Relaxed structures: PtSSe on WTe2

In the stack, the two sheets are strained by up to about 3% to share a cell.

The stack (Pt7S7Se7Te14W7), relaxed in r2SCAN+rVV10:
42
Lattice="9.4565 0 0 4.7283 8.1896 0 0 0 23.8814" pbc="T T F"
Te 4.053 0.78 7.012
Te 10.132 1.95 7.011
Te 6.755 3.12 7.012
Te 3.378 4.29 7.012
Te 9.457 5.46 7.012
Te 6.079 6.63 7.011
Te 12.158 7.8 7.011
W -0.001 0 8.796
W 6.08 1.17 8.8
W 2.701 2.34 8.799
W 8.781 3.51 8.799
W 5.404 4.679 8.799
W 11.483 5.849 8.799
W 8.107 7.02 8.799
Te 4.052 0.783 10.589
Te 10.127 1.952 10.585
Te 6.756 3.12 10.591
Te 3.379 4.288 10.589
Te 9.458 5.46 10.591
Te 6.083 6.631 10.579
Te 12.157 7.794 10.585
Se 7.74 0.565 14.288
Se 1.667 1.729 14.288
Se 5.037 2.899 14.283
Se 8.415 4.068 14.283
Se 11.791 5.242 14.284
Se 5.711 6.407 14.293
Se 9.091 7.578 14.284
Pt 0.31 0.17 15.659
Pt 3.688 1.34 15.66
Pt 7.065 2.51 15.659
Pt 10.442 3.68 15.658
Pt 4.362 4.85 15.659
Pt 7.741 6.019 15.659
Pt 11.116 7.189 15.658
S 5.715 0.95 16.9
S 9.09 2.12 16.898
S 3.011 3.288 16.897
S 6.389 4.462 16.899
S 9.767 5.63 16.897
S 13.144 6.801 16.897
S 7.064 7.968 16.898
